Relaxed structures: FrNbOBr4

In FrNbOBr4, one O atom in 5 was replaced by N or S. All runs used one cell of 35 atoms, in which the atoms and the lattice relaxed.

FrNbOBr4 (C2), relaxed in r2SCAN:
{"group": "C2", "cell": {"a": 13.427, "b": 4.143, "c": 8.636, "beta": 110.33}, "sites": [["Br", "4c", 0.1378, 0.5063, 0.863], ["Br", "4c", 0.1483, 0.5018, 0.2823], ["Fr", "2b", 0, 0.999, 0.5], ["Nb", "2a", 0, 0.422, 0], ["O", "2a", 0, 0.0026, 0]]}

FrNbOBr4 (C2), relaxed in PBEsol:
{"group": "C2", "cell": {"a": 13.287, "b": 4.045, "c": 8.449, "beta": 109.56}, "sites": [["Br", "4c", 0.1399, 0.5053, 0.8607], ["Br", "4c", 0.1473, 0.5026, 0.2846], ["Fr", "2b", 0, 0.9986, 0.5], ["Nb", "2a", 0, 0.4304, 0], ["O", "2a", 0, 0.9952, 0]]}

FrNbOBr4 (started in C2), relaxed in r2SCAN+D3(BJ):
35
Lattice="2.9437 -4.0992 -8.061 -3.5796 6.144 -7.9767 6.5251 10.2442 -0.0794" pbc="T T T"
Br 3.25 6.149 -14.367
Br 6.66 10.266 -13.221
Br 0.135 4.119 -13.141
Nb 4.417 5.837 -12.089
O 4.417 8.191 -12.087
Nb 4.417 9.934 -12.088
O 4.417 12.288 -12.086
Nb 4.417 14.032 -12.087
Br 2.174 2.073 -10.956
Br 2.174 6.171 -10.955
Br 2.175 10.268 -10.954
Br 5.582 6.151 -9.811
Br 5.583 10.249 -9.81
Br -0.942 4.102 -9.73
Br -0.942 8.199 -9.729
Fr 2.944 -0.004 -8.06
Fr 2.944 4.093 -8.059
Fr 2.945 8.191 -8.058
Fr 2.945 12.288 -8.057
Fr 2.945 16.386 -8.056
Br 6.83 4.102 -6.389
Br 6.83 8.2 -6.388
Br 0.306 2.053 -6.308
Br 0.306 6.151 -6.307
Br 3.715 2.072 -5.163
Br 3.716 6.17 -5.162
Br 3.716 10.267 -5.161
O 1.472 -0.003 -4.029
Nb 1.472 1.741 -4.03
O 1.473 4.095 -4.028
Nb 1.473 5.839 -4.029
O 1.473 8.192 -4.027
Br 5.755 8.222 -2.976
Br -0.77 2.075 -2.896
Br 2.638 6.153 -1.751

FrNbOBr4 (started in C2), relaxed in HSE06 (doubtful: it relaxed to a cell whose proportions differ from the given one's by over 8%):
35
Lattice="3.1125 -4.2693 -7.9805 -4.2278 6.4094 -8.0606 7.3411 10.6793 0.0745" pbc="T T T"
Br 3.611 6.423 -14.272
Br 3.611 10.695 -14.273
Br -0.38 4.299 -13.073
Br 6.961 10.707 -12.998
O 4.668 4.334 -11.973
Nb 4.67 6.039 -11.974
O 4.668 8.606 -11.974
Nb 4.67 10.311 -11.976
O 4.668 12.877 -11.975
Nb 4.67 14.582 -11.977
Br 2.379 2.16 -10.95
Br 2.379 6.431 -10.952
Br 2.379 10.703 -10.953
Br -1.614 4.284 -9.753
Br 5.726 6.42 -9.676
Br 5.726 10.692 -9.677
Fr 3.113 -0.008 -7.982
Fr 3.113 4.263 -7.983
Fr 3.113 8.535 -7.984
Fr 3.113 12.806 -7.985
Fr 3.113 17.078 -7.986
Br 0.498 2.149 -6.29
Br 0.499 6.421 -6.291
Br 7.839 8.557 -6.214
Br 3.848 2.161 -5.014
Br 3.848 6.433 -5.015
Br 3.848 10.704 -5.016
O 1.555 0.06 -3.99
Nb 1.557 1.765 -3.992
O 1.556 4.332 -3.991
Nb 1.557 6.037 -3.993
Br -0.734 2.157 -2.969
Br 6.607 8.565 -2.893
Br 2.613 2.146 -1.694
Br 2.614 6.418 -1.695

N substituting for O in FrNbOBr4 (C2), 1 in 5, spin-polarized, relaxed in r2SCAN:
35
Lattice="2.9394 -4.1327 -8.1205 -3.7621 6.2002 -8.1082 6.7114 10.3394 -0.0131" pbc="T T T"
Br 3.265 6.28 -14.487
Br -0.046 4.164 -13.305
Br 6.668 10.393 -13.29
Nb 4.411 5.898 -12.189
O 4.392 8.33 -12.186
Nb 4.403 10.065 -12.178
O 4.414 12.446 -12.177
Nb 4.414 14.187 -12.176
Br 2.182 2.125 -11.058
Br 2.133 6.034 -11.105
Br 2.139 10.425 -11.073
Br -1.128 4.169 -9.889
Br 5.537 6.304 -9.886
Br -1.138 8.264 -9.865
Br 5.545 10.364 -9.886
Fr 2.74 8.243 -8.197
Fr 2.932 -0.002 -8.127
Fr 3.146 4.11 -8.07
Fr 9.624 6.218 -8.138
Fr 2.986 12.406 -8.087
Br 0.357 2.089 -6.357
Br 7.018 4.195 -6.363
Br 0.318 6.091 -6.363
Br 7.006 8.313 -6.34
Br 3.727 6.301 -5.189
Br 3.74 10.213 -5.161
Br 3.765 2.056 -5.144
O 1.466 0.027 -4.056
Nb 1.48 1.773 -4.059
O 1.5 4.114 -4.058
Nb 1.486 5.877 -4.064
N 1.478 8.211 -4.066
Br -0.79 2.104 -2.958
Br 5.926 8.305 -2.924
Br 2.669 6.123 -1.771

N substituting for O in FrNbOBr4 (C2), 1 in 5, spin-polarized, relaxed in PBEsol:
35
Lattice="2.8498 -4.0527 -7.9514 -3.7412 6.079 -7.9728 6.5905 10.1314 0.0214" pbc="T T T"
Br 3.135 6.125 -14.218
Br -0.071 4.096 -13.067
Br 6.524 10.194 -13.024
Nb 4.264 5.775 -11.93
O 4.256 8.146 -11.93
Nb 4.263 9.894 -11.92
O 4.271 12.185 -11.921
Nb 4.269 13.945 -11.919
Br 1.983 5.946 -10.867
Br 2.045 2.084 -10.844
Br 2.003 10.213 -10.821
Br -1.168 4.098 -9.677
Br -1.177 8.1 -9.663
Br 5.385 6.152 -9.642
Br 5.401 10.171 -9.644
Fr 2.838 -0.006 -7.967
Fr 2.701 8.079 -8.012
Fr 3.012 4.021 -7.923
Fr 9.413 6.094 -7.931
Fr 2.874 12.159 -7.908
Br 0.312 2.041 -6.263
Br 0.298 5.963 -6.274
Br 6.86 4.118 -6.223
Br 6.852 8.15 -6.208
Br 3.711 2.009 -5.057
Br 3.691 6.16 -5.082
Br 3.692 10.014 -5.047
O 1.417 0.002 -3.971
Nb 1.43 1.771 -3.976
O 1.449 3.994 -3.976
Nb 1.447 5.787 -3.986
N 1.423 8.012 -3.976
Br -0.841 2.054 -2.889
Br 5.758 8.139 -2.819
Br 2.604 5.989 -1.704

N substituting for O in FrNbOBr4 (C2), 1 in 5, spin-polarized, relaxed in r2SCAN+D3(BJ):
35
Lattice="2.9219 -4.0969 -8.0636 -3.583 6.1498 -7.9964 6.5114 10.2511 -0.0717" pbc="T T T"
Br 3.228 6.217 -14.4
Br 0.111 4.134 -13.185
Br 6.63 10.309 -13.228
Nb 4.387 5.861 -12.103
O 4.374 8.252 -12.098
Nb 4.382 9.99 -12.093
O 4.388 12.333 -12.095
Nb 4.386 14.079 -12.096
Br 2.158 2.112 -10.968
Br 2.127 6.027 -11.001
Br 2.133 10.324 -10.967
Br -0.946 4.131 -9.755
Br 5.532 6.235 -9.801
Br 5.541 10.283 -9.809
Br -0.96 8.19 -9.739
Fr 2.911 -0.001 -8.075
Fr 9.409 6.164 -8.14
Fr 2.78 8.181 -8.117
Fr 3.076 4.081 -8.031
Fr 2.958 12.302 -8.036
Br 6.802 4.155 -6.382
Br 6.787 8.235 -6.369
Br 0.319 2.061 -6.325
Br 0.299 6.051 -6.333
Br 3.702 6.235 -5.168
Br 3.731 2.046 -5.144
Br 3.719 10.154 -5.146
O 1.455 0.014 -4.032
Nb 1.464 1.766 -4.035
O 1.479 4.066 -4.033
Nb 1.47 5.836 -4.037
N 1.468 8.137 -4.038
Br -0.791 2.078 -2.913
Br 5.732 8.227 -2.939
Br 2.652 6.071 -1.747

N substituting for O in FrNbOBr4 (C2), 1 in 5, spin-polarized, relaxed in HSE06 (doubtful: it relaxed to a cell whose proportions differ from the given one's by over 8%):
35
Lattice="3.0723 -4.227 -8.0245 -4.2099 6.3247 -8.1043 7.3372 10.5869 0.0978" pbc="T T T"
Br 3.561 6.447 -14.361
Br 3.581 10.639 -14.344
Br -0.388 4.24 -13.149
Br 6.924 10.611 -13.038
Nb 4.62 5.992 -12.052
O 4.59 8.547 -12.047
Nb 4.616 10.254 -12.031
O 4.651 12.765 -12.013
Nb 4.659 14.474 -12.008
Br 2.305 6.022 -11.069
Br 2.318 10.683 -11.028
Br 2.391 2.156 -10.942
Br -1.597 4.25 -9.814
Br 5.636 6.483 -9.743
Br 5.653 10.559 -9.717
Fr 2.74 8.388 -8.165
Fr 3.112 0.005 -8.002
Fr 3.177 12.672 -7.976
Fr 3.386 4.19 -7.928
Fr 10.394 6.379 -7.928
Br 0.574 2.175 -6.307
Br 0.448 6.214 -6.297
Br 7.795 8.543 -6.188
Br 3.833 6.463 -5.086
Br 3.91 2.107 -4.969
Br 3.843 10.323 -5.038
O 1.549 0.094 -3.993
Nb 1.581 1.805 -3.991
O 1.609 4.271 -3.994
Nb 1.582 5.999 -4.002
N 1.557 8.421 -4.018
Br -0.723 2.185 -2.982
Br 6.588 8.522 -2.848
Br 2.627 2.131 -1.669
Br 2.722 6.286 -1.714

S substituting for O in FrNbOBr4 (C2), 1 in 5, relaxed in r2SCAN (doubtful):
35
Lattice="2.9587 -4.3687 -7.9643 -3.7896 6.5609 -7.9543 6.7099 10.905 -0.0194" pbc="T T T"
Br 3.211 6.939 -14.171
Br 6.613 11.038 -13.052
Br -0.017 4.301 -12.981
Nb 4.387 14.917 -11.957
S 4.423 4.445 -11.925
Nb 4.394 6.612 -11.896
O 4.38 8.969 -11.914
Nb 4.367 10.703 -11.91
O 4.355 13.185 -11.926
Br 2.221 1.858 -10.876
Br 2.112 10.992 -10.782
Br 2.151 6.936 -10.737
Br -1.14 8.571 -9.697
Br -1.223 4.395 -9.645
Br 5.551 6.965 -9.613
Br 5.514 11.071 -9.648
Fr 3.067 4.302 -8.24
Fr 9.615 6.514 -8.011
Fr 2.844 13.223 -8.015
Fr 3.043 -0.156 -7.92
Fr 2.861 8.854 -7.68
Br 0.378 2.02 -6.315
Br 0.358 6.224 -6.292
Br 7.086 8.696 -6.307
Br 6.996 4.492 -6.23
Br 3.749 2.111 -5.148
Br 3.731 6.275 -5.149
Br 3.682 11.35 -5.072
O 1.512 -0.072 -4.03
Nb 1.512 1.662 -4.034
O 1.513 4.09 -4.026
Nb 1.502 5.812 -4.034
Br 5.88 8.79 -2.979
Br -0.727 2.106 -2.916
Br 2.656 6.234 -1.771

S substituting for O in FrNbOBr4 (C2), 1 in 5, relaxed in PBEsol:
35
Lattice="2.8539 -4.2417 -7.8117 -3.8377 6.3606 -7.8644 6.6849 10.5978 0.0546" pbc="T T T"
Br 3.086 6.746 -13.918
Br -0.124 4.162 -12.814
Br 6.49 10.725 -12.777
S 4.279 4.259 -11.693
Nb 4.254 6.448 -11.652
O 4.249 8.684 -11.667
Nb 4.238 10.444 -11.662
O 4.233 12.758 -11.678
Nb 4.264 14.516 -11.719
Br 2.062 1.811 -10.678
Br 1.979 10.688 -10.558
Br 2.006 6.745 -10.52
Br -1.249 8.31 -9.556
Br -1.319 4.262 -9.498
Br 5.394 6.757 -9.373
Br 5.373 10.752 -9.402
Fr 2.964 4.178 -8.092
Fr 2.922 -0.158 -7.789
Fr 2.785 12.841 -7.829
Fr 2.778 8.605 -7.514
Br 0.344 1.97 -6.238
Br 0.332 6.068 -6.213
Br 6.928 4.381 -6.062
Br 7.006 8.442 -6.144
Br 3.708 2.034 -5.055
Br 3.701 6.088 -5.047
Br 3.659 11.013 -4.946
O 1.457 -0.123 -3.962
Nb 1.463 1.635 -3.966
O 1.463 3.947 -3.956
Nb 1.458 5.69 -3.96
Br -0.783 2.026 -2.874
Br 5.812 8.532 -2.836
Br 2.6 6.057 -1.703
Fr 6.641 10.57 0.028

S substituting for O in FrNbOBr4 (C2), 1 in 5, relaxed in r2SCAN+D3(BJ):
35
Lattice="2.9257 -4.3063 -7.9189 -3.5975 6.4659 -7.8527 6.5015 10.7574 -0.0734" pbc="T T T"
Br 3.167 6.805 -14.118
Br 6.576 10.858 -13.013
Br 0.153 4.253 -12.865
S 4.381 4.338 -11.867
O 4.355 8.81 -11.861
Nb 4.345 10.55 -11.854
O 4.329 12.983 -11.862
Nb 4.359 14.722 -11.885
Nb 4.362 6.507 -11.842
Br 2.176 1.868 -10.775
Br 2.127 6.809 -10.673
Br 2.105 10.81 -10.709
Br 5.532 6.837 -9.563
Br -0.961 8.477 -9.559
Br 5.507 10.889 -9.597
Br -1.024 4.321 -9.525
Fr 3.026 4.255 -8.166
Fr 9.38 6.436 -8.016
Fr 2.835 13.023 -7.977
Fr 3.006 -0.128 -7.861
Fr 2.839 8.713 -7.668
Br 0.336 2.024 -6.27
Br 6.769 4.42 -6.273
Br 0.318 6.158 -6.257
Br 6.845 8.595 -6.325
Br 3.708 2.129 -5.127
Br 3.7 6.21 -5.132
Br 3.673 11.144 -5.08
O 1.489 -0.07 -3.989
Nb 1.487 1.671 -3.995
O 1.487 4.047 -3.985
Nb 1.477 5.774 -3.999
Br 5.672 8.669 -2.994
Br -0.737 2.113 -2.859
Br 2.648 6.18 -1.739
